Relaxed structures: I-42d AgInSe2(110) on Fm-3m Cs2SnCl6(110)

3 cells of AgInSe2(110) on 2 of Cs2SnCl6(110), with [1-11] along [1-10]; the film is strained by +0.9% and −3.1% in the plane and +0.9% along its normal. The learned potential PET-MAD placed the film on the substrate, for up to three pairs of terminations. DFT then relaxed up to 6 Å on each side of the interface, with the rest of the substrate held and the rest of the film rigid, and the same atoms of each slab alone.

The interface (33 Ag, 60 Cl, 20 Cs, 33 In, 66 Se and 10 Sn atoms), relaxed in r2SCAN+rVV10:
222
Lattice="7.2744 0 0 0 20.5751 0 0 0 56" pbc="T T F"
Cl 5.512 0.004 6.709
Cl 1.758 10.284 6.71
Cl 5.512 10.291 6.709
Cl 1.758 20.572 6.71
Cl 0.001 2.454 8.437
Cl 7.268 7.829 8.43
Sn 7.272 10.285 8.371
Cl 0.001 12.741 8.437
Cl 7.268 18.117 8.43
Sn 7.272 20.573 8.371
Cs 3.639 2.467 8.473
Cs 3.639 7.818 8.463
Cs 3.639 12.755 8.473
Cs 3.639 18.106 8.463
Cl 1.714 10.283 10.161
Cl 5.558 10.285 10.16
Cl 1.714 20.571 10.161
Cl 5.558 20.572 10.16
Cl 1.918 5.147 10.318
Cl 5.355 5.141 10.316
Cl 1.918 15.435 10.318
Cl 5.355 15.428 10.316
Cs 0.002 2.559 12.061
Cl 3.631 2.695 12.071
Sn 3.638 5.145 12.076
Cl 3.639 7.597 12.072
Cs 0.002 7.729 12.06
Cs 0.002 12.846 12.061
Cl 3.631 12.983 12.071
Sn 3.638 15.433 12.076
Cl 3.639 17.884 12.072
Cs 0.002 18.017 12.06
Cl 1.904 5.144 13.807
Cl 5.371 5.144 13.807
Cl 1.904 15.431 13.807
Cl 5.371 15.431 13.807
Cl 1.734 0 13.977
Cl 5.541 0 13.977
Cl 1.734 10.288 13.977
Cl 5.541 10.288 13.977
Sn 0 0 15.711
Cl 0 2.452 15.711
Cs 3.637 2.572 15.711
Cs 3.637 7.716 15.711
Cl 0 7.836 15.711
Sn 0 10.288 15.711
Cl 0 12.739 15.711
Cs 3.637 12.86 15.711
Cs 3.637 18.003 15.711
Cl 0 18.123 15.711
Cl 1.734 0 17.445
Cl 5.541 0 17.445
Cl 1.734 10.288 17.445
Cl 5.541 10.288 17.445
Cl 1.904 5.144 17.615
Cl 5.371 5.144 17.615
Cl 1.904 15.431 17.615
Cl 5.371 15.431 17.615
Cl 3.657 2.686 19.348
Cs 7.258 12.872 19.286
Cl 3.608 12.984 19.333
Sn 3.633 15.437 19.345
Cs 0.031 17.97 19.344
Cs 0.061 2.578 19.36
Sn 3.642 5.143 19.353
Cl 3.633 7.584 19.386
Cs 7.265 7.729 19.359
Cl 3.665 17.873 19.378
Cl 5.901 0.013 21.12
Cl 1.929 5.122 21.123
Cl 5.383 5.136 21.1
Cl 1.873 15.443 21.069
Cl 5.336 15.379 21.101
Cl 1.732 10.284 21.184
Cl 5.492 10.348 21.153
Cl 2.037 20.152 21.785
Cl 7.272 12.842 22.775
Cs 3.814 2.471 22.905
Sn 7.233 10.392 22.883
Cs 3.457 12.929 22.945
Cl 7.054 17.803 22.911
Cl 7.111 7.938 22.963
Cs 3.563 7.877 23.097
Sn 0.001 20.219 23.131
Cl 0.337 2.035 23.43
Cs 3.545 17.5 23.499
Cl 5.235 20.387 24.394
Cl 5.362 10.708 24.505
Cl 1.546 10.372 24.68
Cl 1.326 19.641 25.271
Se 0.92 15.418 26.239
Se 3.282 1.726 26.502
Se 5.323 8.016 26.673
Se 0.628 4.851 27.015
Se 5.379 18.453 27.038
Se 3.287 11.918 27.114
In 0.58 17.759 27.146
In 5.386 10.445 27.287
Ag 5.208 0.443 27.611
Ag 2.827 14.567 27.648
In 2.86 3.831 27.732
Ag 0.264 7.394 27.738
Ag 0.011 14.589 28.567
Ag 2.342 0.807 28.736
Se 6.883 11.878 28.869
In 2.008 10.936 29.112
Se 1.941 18.733 29.133
Se 6.985 1.445 29.213
In 6.72 4.029 29.163
Ag 4.834 7.733 29.165
Se 2.13 8.335 29.2
Se 4.664 15.141 29.318
In 4.346 17.712 29.258
Se 4.357 5.047 29.383
Ag 5.834 11.154 31.136
Se 0.788 15.012 31.214
In 5.712 0.576 31.31
Se 3.216 1.312 31.266
Se 0.725 4.899 31.273
In 0.855 7.485 31.294
Se 3.242 11.668 31.297
In 3.27 14.246 31.334
Ag 0.894 17.627 31.316
Se 5.678 18.57 31.318
Se 5.732 8.467 31.447
Ag 3.146 3.898 31.453
In 2.044 0.604 33.49
Se 6.868 1.435 33.459
Ag 6.923 4.056 33.497
Se 4.431 4.875 33.517
In 4.469 7.462 33.49
Se 2.018 8.294 33.459
Ag 2.074 10.915 33.497
Se 6.856 11.733 33.517
In 6.894 14.32 33.49
Se 4.443 15.152 33.459
Ag 4.499 17.773 33.497
Se 2.007 18.591 33.517
Ag 5.711 0.631 35.669
Se 3.218 1.444 35.651
In 3.256 4.031 35.675
Se 0.806 4.866 35.708
Ag 0.861 7.489 35.669
Se 5.643 8.302 35.651
In 5.681 10.889 35.675
Se 3.231 11.724 35.708
Ag 3.286 14.348 35.669
Se 0.793 15.16 35.651
In 0.832 17.748 35.675
Se 5.656 18.583 35.708
Se 4.443 4.865 37.831
Se 6.868 11.723 37.831
Se 2.018 18.581 37.831
Ag 2.074 0.627 37.869
Se 6.856 1.446 37.889
In 6.894 4.033 37.862
Ag 4.499 7.485 37.869
Se 2.006 8.304 37.889
In 2.044 10.891 37.862
Ag 6.923 14.344 37.869
Se 4.431 15.162 37.889
In 4.469 17.75 37.862
In 5.681 0.602 40.046
Ag 3.286 4.06 40.041
Se 0.793 4.873 40.023
In 0.832 7.46 40.046
Ag 5.711 10.918 40.041
Se 3.218 11.731 40.023
In 3.256 14.318 40.046
Ag 0.861 17.777 40.041
Se 5.643 18.59 40.023
Se 3.231 1.437 40.08
Se 5.656 8.295 40.08
Se 0.806 15.154 40.08
In 2.044 0.604 42.234
Se 6.868 1.435 42.202
Ag 6.923 4.056 42.241
In 4.469 7.462 42.234
Se 2.018 8.294 42.202
Ag 2.074 10.915 42.241
In 6.894 14.32 42.234
Se 4.443 15.152 42.202
Ag 4.499 17.773 42.241
Se 4.431 4.875 42.261
Se 6.856 11.733 42.261
Se 2.006 18.591 42.261
Ag 5.686 0.621 44.394
Se 3.196 1.462 44.43
In 3.239 4.062 44.406
Ag 0.837 7.479 44.394
Se 5.62 8.32 44.43
In 5.663 10.92 44.406
Ag 3.262 14.338 44.394
Se 0.771 15.178 44.43
In 0.814 17.779 44.406
Se 0.779 4.843 44.45
Se 3.204 11.702 44.45
Se 5.628 18.56 44.45
Se 4.507 5.005 46.469
Se 6.932 11.863 46.469
Se 2.083 18.722 46.469
Se 6.988 1.32 46.587
In 6.858 3.902 46.578
Se 2.138 8.178 46.587
In 2.009 10.76 46.578
Se 4.563 15.037 46.587
In 4.434 17.619 46.578
Ag 2.401 0.837 46.898
Ag 4.825 7.696 46.898
Ag 7.25 14.554 46.898
Ag 3.04 3.631 48.069
Ag 5.465 10.489 48.069
Ag 0.615 17.348 48.069
In 5.182 0.368 48.151
In 0.333 7.227 48.151
In 2.758 14.085 48.151
Se 0.703 4.761 48.736
Se 3.128 11.619 48.736
Se 5.552 18.477 48.736
Se 3.232 1.406 49.295
Se 5.657 8.264 49.295
Se 0.807 15.123 49.295

The strained slab of I-42d AgInSe2(110) alone (33 Ag, 33 In and 66 Se atoms), relaxed in r2SCAN+rVV10:
132
Lattice="7.2744 0 0 0 20.5751 0 0 0 36" pbc="T T F"
Se 3.221 1.481 6.567
Se 5.638 8.331 6.568
Se 0.795 15.196 6.565
Se 0.691 4.828 7.129
Se 3.118 11.69 7.127
Se 5.54 18.545 7.128
In 2.904 3.669 7.701
In 5.329 10.524 7.696
In 0.479 17.385 7.698
Ag 5.228 0.519 7.8
Ag 0.377 7.378 7.799
Ag 2.804 14.241 7.799
Ag 2.39 0.873 8.942
Ag 7.241 14.591 8.942
Ag 4.822 7.735 8.952
In 6.784 4.052 9.285
Se 4.389 5.044 9.286
In 1.937 10.91 9.282
Se 6.816 11.901 9.276
In 4.359 17.769 9.285
Se 1.964 18.759 9.283
Se 7.014 1.463 9.387
Se 2.166 8.321 9.384
Se 4.591 15.18 9.387
Se 3.244 1.396 11.431
Se 0.781 4.862 11.421
Se 5.672 8.262 11.435
Se 3.206 11.719 11.42
Se 0.819 15.113 11.431
Se 5.632 18.578 11.421
In 5.714 0.583 11.456
Ag 3.286 4.026 11.459
In 0.865 7.442 11.455
Ag 5.715 10.895 11.453
In 3.289 14.299 11.456
Ag 0.862 17.744 11.459
In 2.054 0.614 13.631
Se 6.877 1.446 13.6
Ag 6.933 4.067 13.638
In 4.479 7.473 13.631
Se 2.028 8.304 13.6
Ag 2.084 10.925 13.638
In 6.904 14.331 13.631
Se 4.453 15.163 13.6
Ag 4.509 17.784 13.638
Se 4.441 4.885 13.658
Se 6.866 11.744 13.658
Se 2.017 18.602 13.658
Ag 5.721 0.642 15.81
Se 3.228 1.454 15.792
In 3.266 4.041 15.815
Se 0.816 4.877 15.849
Ag 0.871 7.5 15.81
Se 5.653 8.313 15.792
In 5.691 10.9 15.815
Se 3.241 11.735 15.849
Ag 3.296 14.358 15.81
Se 0.803 15.171 15.792
In 0.842 17.758 15.815
Se 5.666 18.593 15.849
Ag 2.084 0.638 18.01
Se 6.866 1.456 18.03
In 6.904 4.043 18.003
Se 4.453 4.875 17.971
Ag 4.509 7.496 18.01
Se 2.016 8.314 18.03
In 2.054 10.902 18.003
Se 6.877 11.734 17.971
Ag 6.933 14.354 18.01
Se 4.441 15.173 18.03
In 4.479 17.76 18.003
Se 2.028 18.592 17.971
In 5.691 0.612 20.187
Se 3.241 1.447 20.221
Ag 3.296 4.071 20.182
Se 0.803 4.883 20.164
In 0.842 7.471 20.187
Se 5.666 8.306 20.221
Ag 5.721 10.929 20.182
Se 3.228 11.742 20.164
In 3.266 14.329 20.187
Se 0.816 15.164 20.221
Ag 0.871 17.788 20.182
Se 5.653 18.6 20.164
Se 6.877 1.446 22.343
Se 2.028 8.304 22.343
Se 4.453 15.163 22.343
In 2.054 0.614 22.375
Ag 6.933 4.067 22.382
Se 4.441 4.885 22.402
In 4.479 7.473 22.375
Ag 2.084 10.925 22.382
Se 6.866 11.744 22.402
In 6.904 14.331 22.375
Ag 4.509 17.784 22.382
Se 2.016 18.602 22.402
Ag 5.696 0.631 24.535
In 3.248 4.072 24.547
Ag 0.847 7.49 24.535
In 5.673 10.931 24.547
Ag 3.272 14.348 24.535
In 0.824 17.789 24.547
Se 3.205 1.472 24.571
Se 0.789 4.854 24.591
Se 5.63 8.331 24.571
Se 3.213 11.712 24.591
Se 0.781 15.189 24.571
Se 5.638 18.57 24.591
Se 4.517 5.016 26.61
Se 6.942 11.874 26.61
Se 2.092 18.732 26.61
Se 6.998 1.331 26.727
In 6.868 3.913 26.719
Se 2.148 8.189 26.727
In 2.019 10.771 26.719
Se 4.573 15.047 26.727
In 4.444 17.629 26.719
Ag 2.41 0.848 27.038
Ag 4.835 7.706 27.038
Ag 7.26 14.565 27.038
Ag 3.05 3.642 28.209
Ag 5.475 10.5 28.209
Ag 0.625 17.358 28.209
In 5.192 0.379 28.292
In 0.343 7.237 28.292
In 2.768 14.096 28.292
Se 0.713 4.771 28.877
Se 3.137 11.63 28.877
Se 5.562 18.488 28.877
Se 3.242 1.417 29.436
Se 5.667 8.275 29.436
Se 0.817 15.133 29.436
